Relaxed structures from a DFT study of interstitial Pd at the extrinsic stacking fault on (111) in Si (Fd-3m)

They can include metastable forms, forms that only their symmetry keeps from distorting, and reference structures, such as a clean host or a free molecule. Many lattices were held, and may come from another functional. Learned potentials proposed many of the starting structures, and made any amorphous part.

A periodic cell with the fault and a point defect at one site (1 Pd and 240 Si atoms), relaxed in r2SCAN:
241
Lattice="11.54 -6.6626 0 0 13.3252 0 0 0 31.4439" pbc="T T T"
Si 11.539 -6.662 2.338
Si 5.769 -3.331 2.338
Si 9.615 -3.331 2.337
Si 3.845 0.001 2.338
Si 7.692 0.001 2.338
Si 1.923 3.332 2.338
Si 5.768 3.332 2.338
Si 9.615 3.332 2.337
Si -0.001 6.663 2.338
Si 3.845 6.663 2.338
Si 7.692 6.663 2.337
Si 1.922 9.995 2.337
Si 7.692 -4.441 3.121
Si 1.922 -1.11 3.121
Si 5.769 -1.11 3.121
Si 9.616 -1.11 3.121
Si -0.001 2.222 3.121
Si 3.846 2.221 3.123
Si 7.692 2.222 3.121
Si 1.922 5.553 3.121
Si 5.769 5.553 3.121
Si 9.615 5.553 3.121
Si -0.001 8.884 3.121
Si 3.846 8.884 3.121
Si 7.692 -4.441 5.475
Si 1.923 -1.109 5.476
Si 5.769 -1.109 5.476
Si 9.616 -1.11 5.475
Si -0.001 2.221 5.476
Si 3.846 2.221 5.477
Si 7.692 2.221 5.476
Si 1.923 5.552 5.476
Si 5.769 5.552 5.476
Si 9.615 5.552 5.475
Si -0.001 8.884 5.474
Si 3.846 8.885 5.475
Si 9.616 -5.552 6.258
Si 3.846 -2.22 6.261
Si 7.693 -2.22 6.258
Si 1.923 1.111 6.26
Si 5.769 1.111 6.26
Si 9.616 1.111 6.258
Si 0 4.442 6.261
Si 3.846 4.442 6.261
Si 7.692 4.442 6.261
Si 1.923 7.774 6.258
Si 5.769 7.774 6.258
Si -0.001 11.105 6.258
Si 9.616 -5.552 8.611
Si 3.846 -2.219 8.615
Si 7.693 -2.221 8.611
Si 1.923 1.111 8.615
Si 5.77 1.111 8.615
Si 9.616 1.11 8.611
Si 0.001 4.441 8.616
Si 3.846 4.442 8.615
Si 7.692 4.441 8.615
Si 1.923 7.773 8.611
Si 5.769 7.773 8.611
Si -0.001 11.105 8.611
Si 11.539 -6.663 9.396
Si 5.771 -3.331 9.395
Si 9.616 -3.332 9.395
Si 3.846 0.002 9.401
Si 7.694 0 9.395
Si 1.925 3.331 9.401
Si 5.768 3.331 9.401
Si 9.617 3.331 9.395
Si 0 6.664 9.395
Si 3.846 6.664 9.396
Si 7.693 6.664 9.395
Si 1.922 9.994 9.395
Si 5.772 -3.331 11.746
Si 9.615 -3.333 11.746
Si 7.696 -0.001 11.748
Si 9.618 3.33 11.746
Si 0.001 6.664 11.746
Si 3.847 6.665 11.748
Si 7.693 6.664 11.746
Si 11.538 6.661 11.748
Si 1.921 9.994 11.746
Si 3.847 0.002 11.754
Si 1.925 3.33 11.755
Si 5.768 3.33 11.754
Si 7.693 -4.442 12.539
Si 11.538 -4.443 12.533
Si 5.772 -1.112 12.533
Si 9.621 -1.113 12.532
Si 7.696 2.22 12.533
Si 9.613 5.55 12.532
Si 1.923 5.555 12.533
Si 5.771 5.555 12.533
Si 0 8.883 12.539
Si 3.847 8.888 12.532
Si 1.921 12.213 12.533
Si 3.847 2.221 12.555
Si 7.694 -4.442 14.914
Si 11.537 -4.44 14.905
Si 5.771 -1.115 14.904
Si 9.625 -1.115 14.904
Si 3.848 2.221 14.934
Si 7.698 2.223 14.904
Si 9.61 5.548 14.904
Si 1.92 5.555 14.905
Si 5.775 5.555 14.904
Si 0.001 8.883 14.914
Si 3.847 8.893 14.904
Si 1.924 12.21 14.904
Si 5.771 -3.331 15.703
Si 9.617 -3.332 15.703
Si 3.847 -0.013 15.697
Si 7.7 -0.004 15.674
Si 1.913 3.337 15.697
Si 5.782 3.337 15.697
Si 9.618 3.33 15.703
Si 0.001 6.663 15.703
Si 3.848 6.67 15.674
Si 7.694 6.663 15.703
Si 11.535 6.659 15.674
Si 1.923 9.994 15.703
Si 3.848 -0.074 18.037
Si 7.766 -0.04 18.017
Si 1.861 3.369 18.038
Si 5.835 3.368 18.038
Si 11.471 6.622 18.017
Si 3.849 6.745 18.017
Si 5.774 -3.326 18.057
Si 9.619 -3.337 18.057
Si 9.617 3.326 18.057
Si 0.007 6.663 18.057
Si 7.689 6.664 18.057
Si 1.92 9.998 18.057
Si 7.701 -2.235 18.846
Si 9.635 1.112 18.846
Si 11.534 4.427 18.846
Si 1.916 7.786 18.846
Si 5.781 7.787 18.846
Si 9.601 7.774 18.846
Si 11.517 -2.208 18.866
Si 1.798 1.038 18.853
Si 5.898 1.038 18.852
Pd 3.847 2.22 18.944
Si 7.718 4.455 18.866
Si 3.848 4.588 18.853
Si 3.847 11.077 18.866
Si 3.848 -2.222 21.235
Si 7.697 -2.22 21.222
Si 1.896 1.094 21.23
Si 5.8 1.094 21.23
Si 9.619 1.108 21.222
Si 0 4.442 21.235
Si 7.696 4.443 21.235
Si 11.538 4.442 21.222
Si 3.848 4.474 21.23
Si 1.926 7.775 21.223
Si 5.769 7.775 21.223
Si 9.617 7.77 21.223
Si 5.774 -3.331 22.013
Si 9.616 -3.334 22.014
Si 3.848 0.005 22.002
Si 7.711 -0.01 22.035
Si 1.928 3.33 22.002
Si 5.768 3.33 22.002
Si 9.619 3.328 22.013
Si 0.003 6.666 22.014
Si 3.848 6.682 22.035
Si 7.692 6.666 22.014
Si 11.524 6.653 22.035
Si 1.921 9.995 22.013
Si 5.772 -3.331 24.367
Si 9.616 -3.334 24.367
Si 3.847 0.001 24.357
Si 7.702 -0.005 24.382
Si 1.924 3.331 24.357
Si 5.769 3.331 24.357
Si 9.617 3.329 24.367
Si 0.002 6.664 24.367
Si 3.847 6.672 24.382
Si 7.692 6.664 24.367
Si 11.532 6.658 24.382
Si 1.921 9.994 24.367
Si 1.925 -1.11 25.149
Si 5.769 -1.11 25.149
Si 0.001 2.221 25.149
Si 3.847 2.221 25.144
Si 7.693 2.221 25.149
Si 1.924 5.551 25.149
Si 5.77 5.551 25.149
Si 7.694 -4.442 25.152
Si 9.624 -1.115 25.157
Si 9.61 5.548 25.157
Si 0 8.883 25.152
Si 3.847 8.891 25.157
Si 7.693 -4.442 27.506
Si 1.923 -1.11 27.504
Si 5.769 -1.11 27.504
Si 9.62 -1.113 27.51
Si 0 2.221 27.504
Si 3.846 2.221 27.5
Si 7.692 2.221 27.504
Si 1.923 5.551 27.504
Si 5.769 5.551 27.504
Si 9.612 5.55 27.509
Si -0.001 8.883 27.506
Si 3.846 8.888 27.51
Si 9.617 -5.552 28.288
Si 3.846 -2.218 28.292
Si 7.693 -2.22 28.288
Si 1.923 1.111 28.287
Si 5.769 1.111 28.287
Si 9.616 1.11 28.288
Si 0.002 4.44 28.292
Si 3.846 4.441 28.287
Si 7.69 4.44 28.292
Si 1.923 7.773 28.288
Si 5.769 7.773 28.288
Si -0.001 11.105 28.288
Si 9.616 -5.552 30.643
Si 3.846 -2.219 30.646
Si 7.692 -2.22 30.643
Si 1.922 1.111 30.642
Si 5.769 1.111 30.642
Si 9.615 1.111 30.643
Si 0 4.441 30.646
Si 3.846 4.442 30.642
Si 7.691 4.441 30.645
Si 1.922 7.773 30.643
Si 5.769 7.773 30.643
Si -0.001 11.105 30.643
Si 5.769 -3.331 31.427
Si 9.616 -3.331 31.427
Si -0.001 0 31.427
Si 3.846 0.002 31.428
Si 7.692 0.001 31.427
Si 1.924 3.331 31.428
Si 5.768 3.331 31.428
Si 9.616 3.332 31.427
Si -0.001 6.663 31.427
Si 3.846 6.663 31.427
Si 7.692 6.663 31.427
Si 1.922 9.994 31.427

A periodic cell with the fault and a point defect at one site (1 Pd and 240 Si atoms), relaxed in r2SCAN:
241
Lattice="11.54 -6.6626 0 0 13.3252 0 0 0 31.4439" pbc="T T T"
Pd 1.924 1.09 1.537
Si 9.614 -3.328 2.336
Si 7.711 0 2.338
Si 11.535 0.014 2.338
Si 5.773 3.335 2.336
Si 9.608 3.317 2.337
Si 3.854 6.678 2.338
Si 7.677 6.662 2.337
Si 1.923 9.994 2.336
Si 5.779 9.98 2.337
Si 3.933 -0.046 2.376
Si 1.924 3.419 2.37
Si 11.455 6.618 2.377
Si 11.525 -4.434 3.139
Si 9.626 -1.11 3.127
Si 3.863 2.229 3.139
Si 7.688 2.215 3.127
Si 11.538 2.229 3.127
Si 9.559 5.518 3.15
Si 1.925 5.614 3.148
Si 5.762 5.552 3.127
Si 3.849 8.893 3.127
Si 7.7 8.877 3.127
Si 1.924 12.201 3.139
Si 5.83 -1.144 3.15
Si 7.694 -4.442 5.483
Si 1.923 -1.108 5.489
Si 5.779 -1.115 5.5
Si 9.619 -1.109 5.483
Si 0.001 2.222 5.489
Si 3.846 2.222 5.489
Si 7.692 2.22 5.483
Si 9.607 5.548 5.5
Si 1.923 5.562 5.498
Si 5.768 5.554 5.483
Si -0.001 8.887 5.483
Si 3.847 8.887 5.483
Si 9.616 -5.551 6.271
Si 3.847 -2.22 6.271
Si 7.702 -2.224 6.277
Si 1.924 1.112 6.27
Si 5.771 1.111 6.271
Si 9.617 1.112 6.268
Si 0.001 4.444 6.271
Si 3.847 4.444 6.271
Si 7.685 4.438 6.277
Si 1.923 7.783 6.276
Si 5.77 7.775 6.268
Si -0.001 11.106 6.271
Si 9.615 -5.553 8.625
Si 3.848 -2.221 8.626
Si 7.697 -2.223 8.63
Si 1.923 1.111 8.624
Si 5.771 1.11 8.625
Si 9.617 1.111 8.623
Si 0 4.444 8.626
Si 3.846 4.444 8.626
Si 7.689 4.44 8.63
Si 11.539 4.442 8.625
Si 1.923 7.778 8.629
Si 5.77 7.774 8.623
Si 5.771 -3.331 9.409
Si 9.619 -3.332 9.411
Si 0 0 9.408
Si 3.847 0.001 9.408
Si 7.695 0 9.409
Si 1.923 3.333 9.408
Si 5.767 3.33 9.411
Si 9.616 3.331 9.409
Si 0 6.665 9.409
Si 3.847 6.665 9.409
Si 7.692 6.663 9.409
Si 1.923 9.997 9.411
Si 5.77 -3.332 11.761
Si 9.617 -3.332 11.763
Si 0 0 11.76
Si 3.846 0 11.761
Si 7.693 0 11.761
Si 1.923 3.331 11.761
Si 5.768 3.33 11.763
Si 9.616 3.331 11.761
Si -0.001 6.663 11.761
Si 3.846 6.663 11.761
Si 7.692 6.662 11.761
Si 1.923 9.995 11.763
Si 7.693 -4.442 12.548
Si 1.923 -1.11 12.549
Si 5.77 -1.11 12.548
Si 9.617 -1.111 12.548
Si 0 2.22 12.549
Si 3.846 2.22 12.549
Si 7.693 2.221 12.548
Si 1.923 5.552 12.548
Si 5.769 5.552 12.548
Si 9.616 5.552 12.548
Si 0 8.884 12.548
Si 3.846 8.884 12.548
Si 7.693 -4.442 14.921
Si 1.923 -1.11 14.922
Si 5.77 -1.11 14.921
Si 9.617 -1.11 14.921
Si 0 2.221 14.922
Si 3.846 2.221 14.922
Si 7.693 2.221 14.921
Si 1.923 5.552 14.921
Si 5.77 5.552 14.921
Si 9.617 5.552 14.921
Si 0 8.884 14.921
Si 3.847 8.884 14.921
Si 5.77 -3.331 15.708
Si 9.617 -3.331 15.708
Si 0 0 15.708
Si 3.846 0 15.708
Si 7.693 0 15.707
Si 1.923 3.332 15.708
Si 5.77 3.331 15.708
Si 9.616 3.331 15.707
Si 0 6.663 15.708
Si 3.847 6.663 15.707
Si 7.693 6.663 15.707
Si 1.923 9.994 15.708
Si 5.77 -3.331 18.058
Si 9.617 -3.331 18.058
Si 0 0 18.059
Si 3.847 0 18.059
Si 7.694 0 18.058
Si 1.924 3.331 18.059
Si 5.771 3.331 18.058
Si 9.617 3.331 18.058
Si 0 6.663 18.058
Si 3.847 6.662 18.058
Si 7.694 6.663 18.058
Si 1.924 9.994 18.058
Si 9.617 -5.552 18.844
Si 3.847 -2.221 18.844
Si 7.693 -2.22 18.843
Si 1.924 1.11 18.845
Si 5.77 1.11 18.844
Si 9.617 1.11 18.845
Si 0 4.442 18.844
Si 3.847 4.442 18.844
Si 7.694 4.442 18.843
Si 1.924 7.772 18.843
Si 5.77 7.773 18.845
Si 0 11.104 18.844
Si 9.617 -5.552 21.217
Si 3.847 -2.221 21.217
Si 7.692 -2.22 21.216
Si 1.924 1.111 21.219
Si 5.771 1.111 21.217
Si 9.617 1.111 21.218
Si 0 4.442 21.217
Si 3.848 4.442 21.217
Si 7.696 4.443 21.216
Si 1.924 7.771 21.216
Si 5.771 7.773 21.218
Si 0.001 11.104 21.217
Si 5.77 -3.331 22.006
Si 9.615 -3.33 22.002
Si 0 0 22.005
Si 3.848 0 22.005
Si 7.694 0.001 22.006
Si 1.924 3.333 22.005
Si 5.773 3.333 22.001
Si 9.618 3.332 22.006
Si 0.001 6.663 22.006
Si 3.848 6.663 22.006
Si 7.694 6.663 22.006
Si 1.924 9.992 22.002
Si 5.77 -3.331 24.359
Si 9.613 -3.328 24.353
Si -0.001 0 24.357
Si 3.848 0 24.357
Si 7.693 0.001 24.359
Si 1.924 3.333 24.357
Si 5.775 3.334 24.353
Si 9.618 3.332 24.359
Si 0 6.662 24.359
Si 3.848 6.662 24.359
Si 7.694 6.664 24.359
Si 1.924 9.989 24.353
Si 7.693 -4.441 25.142
Si 11.535 -4.438 25.132
Si 5.771 -1.11 25.144
Si 9.616 -1.109 25.142
Si 3.853 2.224 25.131
Si 7.695 2.222 25.142
Si 1.924 5.553 25.144
Si 5.772 5.553 25.142
Si 9.617 5.553 25.143
Si 0.001 8.883 25.142
Si 3.847 8.883 25.142
Si 1.924 12.209 25.132
Si 7.693 -4.44 27.497
Si 11.528 -4.433 27.483
Si 5.771 -1.109 27.499
Si 9.616 -1.109 27.497
Si 3.86 2.229 27.483
Si 7.695 2.223 27.497
Si 1.924 5.554 27.499
Si 5.772 5.554 27.497
Si 9.617 5.553 27.499
Si 0.001 8.884 27.497
Si 3.847 8.884 27.497
Si 1.924 12.201 27.483
Si 1.924 1.111 28.207
Si 9.614 -5.551 28.283
Si 3.849 -2.222 28.283
Si 7.694 -2.22 28.284
Si 5.773 1.112 28.283
Si 9.617 1.112 28.283
Si -0.001 4.445 28.282
Si 3.849 4.445 28.282
Si 7.694 4.443 28.283
Si 1.924 7.775 28.284
Si 5.771 7.774 28.283
Si -0.001 11.103 28.283
Si 1.924 1.116 30.532
Si 9.612 -5.546 30.639
Si 7.693 -2.218 30.639
Si 11.534 -2.216 30.638
Si 5.776 1.117 30.639
Si 9.617 1.113 30.639
Si 3.854 4.447 30.638
Si 7.695 4.444 30.639
Si 1.924 7.775 30.64
Si 5.771 7.776 30.64
Si 0.002 11.102 30.64
Si 3.846 11.102 30.64
Si 5.772 -3.33 31.425
Si 9.616 -3.328 31.426
Si 3.863 -0.005 31.414
Si 7.696 0.002 31.425
Si 5.773 3.335 31.426
Si 9.616 3.332 31.425
Si 1.924 3.351 31.41
Si 0 6.667 31.425
Si 3.848 6.667 31.425
Si 7.692 6.664 31.425
Si 11.525 6.658 31.414
Si 1.924 9.995 31.426

A periodic cell with the fault and a point defect at one site (1 Pd and 240 Si atoms), relaxed in r2SCAN:
241
Lattice="11.54 -6.6626 0 0 13.3252 0 0 0 31.4439" pbc="T T T"
Pd 3.834 2.211 0.779
Si 9.612 -3.332 2.342
Si 7.692 -0.002 2.342
Si 11.535 0 2.343
Si 9.616 3.331 2.342
Si 3.844 6.664 2.342
Si 7.692 6.664 2.342
Si 11.536 6.662 2.34
Si 1.919 9.992 2.343
Si 5.766 9.991 2.343
Si 3.845 -0.017 2.353
Si 1.907 3.34 2.353
Si 5.782 3.34 2.355
Si 11.534 -4.446 3.127
Si 5.772 -1.113 3.129
Si 9.614 -1.112 3.128
Si 7.696 2.217 3.128
Si 11.537 2.22 3.128
Si 1.922 5.558 3.129
Si 5.767 5.559 3.129
Si 9.614 5.552 3.126
Si 3.843 8.884 3.128
Si 7.69 8.883 3.128
Si 1.916 12.213 3.127
Si 3.846 2.222 3.234
Si 11.534 -4.443 5.483
Si 5.767 -1.113 5.485
Si 9.612 -1.112 5.484
Si 7.692 2.22 5.484
Si 11.536 2.219 5.484
Si 1.919 5.553 5.485
Si 5.767 5.553 5.485
Si 9.613 5.551 5.482
Si 3.843 8.882 5.484
Si 7.689 8.883 5.484
Si 1.918 12.212 5.483
Si 3.842 2.219 5.559
Si 7.69 -2.222 6.271
Si 11.536 -2.222 6.268
Si 1.907 1.102 6.284
Si 5.779 1.102 6.285
Si 9.614 1.109 6.27
Si 7.691 4.441 6.268
Si 11.535 4.44 6.27
Si 3.843 4.455 6.285
Si 1.919 7.773 6.271
Si 5.767 7.773 6.271
Si 9.612 7.772 6.27
Si 3.842 11.103 6.269
Si 7.69 -2.223 8.626
Si 11.536 -2.222 8.624
Si 1.914 1.106 8.636
Si 5.771 1.106 8.637
Si 9.614 1.108 8.626
Si 3.842 4.446 8.637
Si 7.689 4.44 8.624
Si 11.535 4.44 8.625
Si 1.92 7.773 8.626
Si 5.766 7.773 8.626
Si 9.611 7.771 8.625
Si 3.843 11.102 8.624
Si 9.613 -3.333 9.409
Si 3.842 -0.003 9.411
Si 7.694 -0.004 9.415
Si 11.537 -0.001 9.409
Si 1.918 3.33 9.412
Si 5.767 3.33 9.412
Si 9.612 3.33 9.409
Si 3.843 6.666 9.416
Si 7.689 6.661 9.409
Si 11.531 6.659 9.414
Si 1.919 9.993 9.409
Si 5.766 9.993 9.41
Si 9.613 -3.333 11.762
Si 3.843 -0.002 11.764
Si 7.691 -0.003 11.766
Si 11.536 -0.002 11.762
Si 1.919 3.33 11.764
Si 5.766 3.33 11.764
Si 9.612 3.329 11.762
Si 3.843 6.663 11.767
Si 7.689 6.661 11.762
Si 11.534 6.66 11.765
Si 1.919 9.993 11.762
Si 5.766 9.992 11.763
Si 11.536 -4.444 12.55
Si 3.843 2.219 12.55
Si 11.536 2.22 12.549
Si 7.69 8.882 12.549
Si 5.767 -1.112 12.551
Si 9.614 -1.113 12.552
Si 7.69 2.219 12.55
Si 9.611 5.55 12.551
Si 1.919 5.551 12.551
Si 5.766 5.551 12.551
Si 3.843 8.884 12.552
Si 1.919 12.213 12.55
Si 11.536 -4.443 14.923
Si 5.766 -1.113 14.924
Si 9.614 -1.112 14.924
Si 3.843 2.219 14.923
Si 7.69 2.219 14.923
Si 11.536 2.219 14.922
Si 1.919 5.551 14.924
Si 5.766 5.551 14.924
Si 9.612 5.55 14.923
Si 3.843 8.882 14.925
Si 7.69 8.882 14.922
Si 1.92 12.213 14.923
Si 9.613 -3.333 15.71
Si 3.843 -0.002 15.709
Si 7.689 -0.002 15.71
Si 11.536 -0.001 15.71
Si 1.919 3.329 15.709
Si 5.766 3.329 15.709
Si 9.613 3.329 15.71
Si 3.843 6.661 15.71
Si 7.689 6.661 15.71
Si 11.536 6.661 15.709
Si 1.919 9.992 15.71
Si 5.767 9.992 15.71
Si 9.613 -3.333 18.06
Si 3.843 -0.002 18.06
Si 7.69 -0.002 18.06
Si 11.536 -0.002 18.061
Si 1.92 3.33 18.06
Si 5.767 3.329 18.06
Si 9.613 3.329 18.06
Si 3.843 6.66 18.061
Si 7.69 6.661 18.06
Si 11.537 6.661 18.059
Si 1.92 9.992 18.06
Si 5.767 9.991 18.061
Si 7.69 -2.223 18.846
Si 11.536 -2.223 18.846
Si 1.92 1.108 18.845
Si 5.766 1.109 18.846
Si 9.613 1.108 18.846
Si 3.843 4.439 18.846
Si 7.69 4.44 18.846
Si 11.536 4.44 18.846
Si 1.919 7.771 18.847
Si 5.766 7.77 18.847
Si 9.613 7.771 18.845
Si 3.843 11.102 18.847
Si 7.689 -2.223 21.219
Si 11.536 -2.223 21.219
Si 1.921 1.109 21.218
Si 5.766 1.109 21.218
Si 9.613 1.108 21.219
Si 3.843 4.438 21.219
Si 7.69 4.439 21.219
Si 11.537 4.439 21.218
Si 1.92 7.77 21.219
Si 5.767 7.77 21.219
Si 9.614 7.771 21.218
Si 3.843 11.102 21.22
Si 9.613 -3.334 22.006
Si 3.844 -0.002 22.007
Si 7.689 -0.002 22.005
Si 11.536 -0.002 22.007
Si 1.92 3.329 22.007
Si 5.767 3.329 22.007
Si 9.614 3.329 22.006
Si 3.843 6.659 22.005
Si 7.691 6.66 22.006
Si 11.538 6.661 22.004
Si 1.92 9.991 22.006
Si 5.767 9.991 22.007
Si 9.612 -3.333 24.359
Si 3.844 -0.003 24.359
Si 7.688 -0.001 24.357
Si 11.536 -0.002 24.359
Si 1.92 3.329 24.359
Si 5.767 3.329 24.36
Si 9.615 3.329 24.359
Si 3.843 6.657 24.357
Si 7.691 6.661 24.359
Si 1.92 9.99 24.359
Si 5.767 9.99 24.359
Si -0.001 13.324 24.356
Si 11.536 -4.443 25.141
Si 5.767 -1.114 25.142
Si 9.61 -1.111 25.138
Si 3.843 2.218 25.143
Si 7.691 2.219 25.142
Si 11.537 2.219 25.144
Si 1.919 5.55 25.142
Si 5.768 5.55 25.142
Si 9.617 5.552 25.138
Si 3.844 8.877 25.139
Si 7.691 8.881 25.144
Si 1.921 12.211 25.141
Si 11.537 -4.443 27.495
Si 5.767 -1.113 27.497
Si 9.606 -1.108 27.491
Si 3.844 2.219 27.497
Si 7.691 2.22 27.496
Si 11.537 2.219 27.5
Si 1.92 5.551 27.497
Si 5.768 5.551 27.496
Si 9.621 5.555 27.491
Si 3.843 8.872 27.491
Si 7.69 8.882 27.5
Si 1.921 12.212 27.496
Si 9.615 -5.552 28.283
Si 7.688 -2.223 28.284
Si 11.529 -2.218 28.267
Si 1.922 1.109 28.277
Si 5.767 1.109 28.278
Si 9.613 1.111 28.284
Si 3.844 4.439 28.278
Si 7.699 4.445 28.267
Si 1.919 7.77 28.284
Si 5.768 7.77 28.284
Si -0.001 11.103 28.283
Si 3.844 11.093 28.267
Si 9.62 -5.548 30.639
Si 7.68 -2.22 30.64
Si 11.477 -2.19 30.617
Si 1.908 1.103 30.627
Si 5.78 1.1 30.629
Si 9.608 1.116 30.64
Si 3.843 4.458 30.628
Si 7.745 4.472 30.618
Si 1.916 7.762 30.64
Si 5.77 7.764 30.64
Si 3.841 11.035 30.617
Si 0.004 11.106 30.639
Si 9.595 -3.332 31.43
Si 3.844 -0.099 31.392
Si 7.693 -0.002 31.432
Si 11.527 0.011 31.431
Si 9.63 3.331 31.43
Si 1.838 3.38 31.392
Si 5.845 3.376 31.395
Si 3.844 6.665 31.432
Si 7.7 6.675 31.43
Si 11.537 6.662 31.43
Si 1.911 9.977 31.43
Si 5.773 9.978 31.431
